Relaxed structures: Cmcm InPO4(010) on P42/mnm TiO2(101)

2 cells of InPO4(010) on 3 of TiO2(101), with [100] along [10-1]; the film is strained by +2.4% and +1.4% in the plane and −1.8% along its normal. The learned potential PET-MAD placed the film on the substrate, for up to three pairs of terminations. DFT then relaxed up to 6 Å on each side of the interface, with the rest of the substrate held and the rest of the film rigid, and the same atoms of each slab alone.

The interface (20 In, 176 O, 20 P and 48 Ti atoms), relaxed in r2SCAN+rVV10:
264
Lattice="0 5.4581 0 -13.7624 0 0 0 0 53.76" pbc="T T F"
O -12.801 1.795 7.162
O -8.214 1.795 7.162
O -3.626 1.795 7.162
O -12.432 4.523 7.163
O -7.845 4.523 7.163
O -3.257 4.523 7.163
Ti -13.534 0.342 7.968
Ti -8.947 0.342 7.968
Ti -4.359 0.342 7.968
Ti -11.697 3.07 7.968
Ti -7.109 3.07 7.968
Ti -2.522 3.07 7.968
O -10.566 1.435 8.607
O -5.978 1.435 8.607
O -1.391 1.435 8.607
O -10.079 4.165 8.608
O -5.492 4.165 8.608
O -0.904 4.165 8.608
O -12.839 0.213 9.64
O -8.252 0.213 9.64
O -3.664 0.213 9.64
O -12.393 2.943 9.64
O -7.805 2.943 9.64
O -3.218 2.943 9.64
Ti -11.362 1.361 10.32
Ti -6.774 1.361 10.32
Ti -2.187 1.361 10.32
Ti -9.282 4.089 10.318
Ti -4.694 4.089 10.318
Ti -0.107 4.089 10.318
O -10.088 2.569 11.109
O -5.501 2.569 11.109
O -0.913 2.569 11.109
O -10.556 5.298 11.109
O -5.969 5.298 11.109
O -1.381 5.298 11.109
O -12.358 1.347 12.078
O -7.771 1.347 12.078
O -3.183 1.347 12.078
O -12.872 4.076 12.079
O -8.284 4.076 12.079
O -3.697 4.076 12.079
Ti -9.175 2.554 12.846
Ti -4.588 2.554 12.846
Ti 0 2.554 12.846
Ti -11.469 5.283 12.846
Ti -6.881 5.283 12.846
Ti -2.294 5.283 12.846
O -10.073 0.998 13.602
O -5.485 0.998 13.602
O -0.898 0.998 13.602
O -10.571 3.727 13.602
O -5.983 3.727 13.602
O -1.396 3.727 13.602
O -12.864 2.507 14.575
O -8.277 2.507 14.575
O -3.689 2.507 14.575
O -12.367 5.237 14.575
O -7.779 5.237 14.575
O -3.192 5.237 14.575
Ti -9.175 0.952 15.331
Ti -4.588 0.952 15.331
Ti 0 0.952 15.331
Ti -11.469 3.681 15.331
Ti -6.881 3.681 15.331
Ti -2.294 3.681 15.331
O -10.571 2.125 16.088
O -5.983 2.125 16.088
O -1.396 2.125 16.088
O -10.073 4.854 16.088
O -5.485 4.854 16.088
O -0.898 4.854 16.088
O -12.864 0.905 17.061
O -8.277 0.905 17.061
O -3.689 0.905 17.061
O -12.367 3.634 17.061
O -7.779 3.634 17.061
O -3.192 3.634 17.061
Ti -11.469 2.078 17.817
Ti -6.881 2.078 17.817
Ti -2.294 2.078 17.817
Ti -9.175 4.807 17.817
Ti -4.588 4.807 17.817
Ti 0 4.807 17.817
O -10.571 0.522 18.573
O -5.983 0.522 18.573
O -1.396 0.522 18.573
O -10.073 3.251 18.573
O -5.485 3.251 18.573
O -0.898 3.251 18.573
O -12.367 2.032 19.547
O -7.779 2.032 19.547
O -3.192 2.032 19.547
O -12.864 4.761 19.547
O -8.277 4.761 19.547
O -3.689 4.761 19.547
Ti -11.469 0.476 20.303
Ti -6.881 0.476 20.303
Ti -2.294 0.476 20.303
Ti -9.175 3.205 20.303
Ti -4.588 3.205 20.303
Ti 0 3.205 20.303
O -10.053 1.66 21.066
O -5.479 1.673 21.066
O -0.891 1.667 21.099
O -10.593 4.381 21.054
O -5.961 4.406 21.087
O -1.371 4.407 21.051
O -7.773 0.446 22.03
O -3.207 0.42 22.014
O -3.65 3.149 22.009
O -12.863 3.17 22.045
O -8.255 3.18 22.016
O -12.377 0.445 22.059
Ti -4.441 1.631 22.824
Ti -13.729 1.674 22.808
Ti -9.125 1.712 22.825
Ti -11.511 4.348 22.803
Ti -2.353 4.303 22.831
Ti -6.949 4.392 22.796
O -10.037 0.041 23.42
O -10.6 2.738 23.499
O -5.892 2.814 23.539
O -1.393 2.777 23.539
O -0.946 0.089 23.581
O -5.577 0.15 23.615
O -3.261 4.4 24.406
O -3.623 1.542 24.504
O -8.178 1.566 24.522
O -7.767 4.234 24.474
O -12.392 4.373 24.506
O -12.946 1.614 24.635
Ti -9.274 5.346 25.066
Ti -6.624 2.615 25.19
Ti -0.107 5.318 25.159
Ti -4.737 5.352 25.195
Ti -11.367 2.551 25.298
Ti -2.049 2.561 25.374
O -10.108 3.962 25.708
O -10.455 1.148 25.887
O -0.875 3.888 25.915
O -5.769 4.059 25.917
O -5.711 1.295 26.348
O -1.332 1.174 26.421
O -3.371 3.21 26.554
O -11.698 2.978 27.243
O -8.969 2.962 27.592
P -10.403 3.412 28.001
P -3.39 3.682 27.998
O -4.604 4.553 28.24
O -2.149 4.444 28.364
O -10.446 4.91 28.401
In -5.234 1.052 28.605
In -1.61 0.966 28.666
O -3.44 2.299 28.762
O -6.685 2.622 28.871
In -11.989 0.922 28.956
O -13.725 2.329 28.991
O -13.563 4.961 29.002
In -8.527 1.512 29.084
O -7.033 5.228 29.121
O -10.541 2.421 29.248
P -13.692 3.648 29.889
P -6.835 3.855 29.867
O -8.139 3.497 30.616
O -4.699 0.891 30.739
O -12.414 3.573 30.697
O -1.202 3.648 30.698
O -5.599 3.824 30.722
O -2.126 0.848 30.753
O -9.036 0.751 30.875
O -11.688 0.781 30.985
P -3.419 0.846 31.558
P -10.339 0.829 31.665
O -10.304 2.146 32.493
O -3.422 2.146 32.493
O -10.285 4.992 32.495
O -3.404 4.992 32.495
In -12.015 3.572 32.714
In -8.575 3.568 32.713
In -5.134 3.572 32.714
In -1.694 3.568 32.713
O -13.745 2.144 32.934
O -6.863 2.144 32.934
O -13.727 4.99 32.934
O -6.845 4.99 32.934
P -13.736 0.839 33.806
P -6.855 0.839 33.806
O -12.432 0.825 34.585
O -8.158 0.848 34.586
O -5.55 0.825 34.585
O -1.277 0.848 34.586
O -11.598 3.577 34.741
O -8.99 3.555 34.742
O -4.716 3.577 34.741
O -2.109 3.555 34.742
P -10.294 3.568 35.521
P -3.413 3.568 35.521
O -10.285 2.263 36.395
O -3.404 2.263 36.395
O -10.304 4.875 36.393
O -3.422 4.875 36.393
In -12.015 0.843 36.614
In -8.575 0.839 36.614
In -5.134 0.843 36.614
In -1.694 0.839 36.614
O -13.727 2.261 36.834
O -6.845 2.261 36.834
O -13.745 4.873 36.834
O -6.863 4.873 36.834
P -13.736 3.568 37.707
P -6.855 3.568 37.707
O -12.432 3.554 38.485
O -8.158 3.577 38.486
O -5.55 3.554 38.485
O -1.277 3.577 38.486
O -11.598 0.848 38.641
O -8.99 0.826 38.642
O -4.716 0.848 38.641
O -2.109 0.826 38.642
P -10.294 0.84 39.421
P -3.413 0.84 39.421
O -10.304 2.146 40.293
O -3.422 2.146 40.293
O -10.285 4.992 40.295
O -3.404 4.992 40.295
In -12.015 3.572 40.514
In -8.575 3.568 40.514
In -5.134 3.572 40.514
In -1.694 3.568 40.514
O -13.745 2.144 40.734
O -6.863 2.144 40.734
O -13.727 4.99 40.734
O -6.845 4.99 40.734
P -6.908 0.837 41.595
P -0.026 0.837 41.595
O -8.276 0.826 42.248
O -1.395 0.826 42.248
O -12.555 0.834 42.481
O -5.674 0.834 42.481
O -9.098 3.632 42.531
O -2.217 3.632 42.531
O -11.67 3.55 42.589
O -4.789 3.55 42.589
P -10.361 3.591 43.374
P -3.48 3.591 43.374
O -10.346 2.227 44.205
O -3.465 2.227 44.205
In -8.721 0.73 44.26
In -1.84 0.73 44.26
O -10.362 4.859 44.3
O -3.481 4.859 44.3
O -7.421 2.407 44.424
O -0.54 2.407 44.424
In -12.334 1.38 44.463
In -5.453 1.38 44.463
O -6.932 5.018 44.793
O -0.051 5.018 44.793
P -7.038 3.552 45.525
P -0.157 3.552 45.525
O -12.468 3.066 45.784
O -5.587 3.066 45.784
O -8.05 3.641 46.586
O -1.169 3.641 46.586

The strained slab of Cmcm InPO4(010) alone (20 In, 80 O and 20 P atoms), relaxed in r2SCAN+rVV10:
120
Lattice="0 5.4581 0 -13.7624 0 0 0 0 33.6" pbc="T T F"
O -3.77 3.411 6.612
O -11.624 2.348 7.674
O -9.083 2.865 7.865
P -3.445 3.847 7.969
O -2.116 4.628 8.187
P -10.523 3.176 8.365
O -10.779 4.688 8.474
O -4.514 4.72 8.699
O -3.326 2.42 8.894
In -11.974 0.869 9.21
In -1.675 0.915 9.203
In -5.047 1.172 9.249
O -6.575 2.708 9.211
O -0.082 2.329 9.374
In -8.462 1.704 9.546
O -13.661 4.972 9.496
O -6.919 5.321 9.608
O -10.47 2.467 9.788
P -0.034 3.619 10.302
P -6.711 3.922 10.26
O -8.007 3.493 11.012
O -12.546 3.487 11.143
O -1.343 3.641 11.08
O -5.479 3.804 11.125
O -2.183 0.831 11.195
O -11.643 0.716 11.295
O -9.007 0.736 11.273
O -4.756 0.919 11.285
P -10.33 0.814 12.037
P -3.44 0.836 12.041
O -10.305 2.136 12.91
O -3.423 2.136 12.91
O -10.287 4.982 12.911
O -3.405 4.982 12.911
In -12.016 3.562 13.131
In -8.576 3.558 13.13
In -5.135 3.562 13.131
In -1.695 3.558 13.13
O -13.746 2.134 13.351
O -6.864 2.134 13.351
O -13.728 4.98 13.351
O -6.846 4.98 13.351
P -13.737 0.828 14.223
P -6.856 0.828 14.223
O -12.433 0.815 15.002
O -8.159 0.837 15.003
O -5.552 0.815 15.002
O -1.278 0.837 15.003
O -8.991 3.544 15.159
O -2.11 3.544 15.159
O -11.599 3.567 15.158
O -4.718 3.567 15.158
P -10.295 3.558 15.938
P -3.414 3.558 15.938
O -10.287 2.253 16.812
O -3.405 2.253 16.812
O -10.305 4.865 16.81
O -3.423 4.865 16.81
In -12.016 0.832 17.031
In -8.576 0.829 17.03
In -5.135 0.832 17.031
In -1.695 0.829 17.03
O -13.728 2.251 17.251
O -6.846 2.251 17.251
O -13.746 4.863 17.251
O -6.864 4.863 17.251
P -13.737 3.558 18.123
P -6.856 3.558 18.123
O -12.433 3.544 18.902
O -5.552 3.544 18.902
O -8.159 3.566 18.903
O -1.278 3.566 18.903
O -11.599 0.838 19.058
O -8.991 0.815 19.059
O -4.718 0.838 19.058
O -2.11 0.815 19.059
P -10.295 0.829 19.838
P -3.414 0.829 19.838
O -10.305 2.136 20.71
O -3.423 2.136 20.71
O -10.287 4.982 20.712
O -3.405 4.982 20.712
In -12.016 3.562 20.931
In -8.576 3.558 20.931
In -5.135 3.562 20.931
In -1.695 3.558 20.931
O -13.746 2.134 21.151
O -6.864 2.134 21.151
O -13.728 4.98 21.151
O -6.846 4.98 21.151
P -6.909 0.826 22.012
P -0.028 0.826 22.012
O -8.277 0.816 22.665
O -1.396 0.816 22.665
O -12.556 0.823 22.898
O -5.675 0.823 22.898
O -9.099 3.622 22.948
O -2.218 3.622 22.948
O -11.671 3.539 23.006
O -4.79 3.539 23.006
P -10.362 3.581 23.791
P -3.481 3.581 23.791
O -10.347 2.216 24.622
O -3.466 2.216 24.622
In -8.722 0.719 24.677
In -1.841 0.719 24.677
O -10.363 4.849 24.717
O -3.482 4.849 24.717
O -7.422 2.397 24.841
O -0.541 2.397 24.841
In -12.335 1.37 24.88
In -5.454 1.37 24.88
O -6.933 5.007 25.21
O -0.052 5.007 25.21
P -7.039 3.542 25.942
P -0.158 3.542 25.942
O -12.469 3.055 26.201
O -5.588 3.055 26.201
O -8.051 3.631 27.003
O -1.17 3.631 27.003
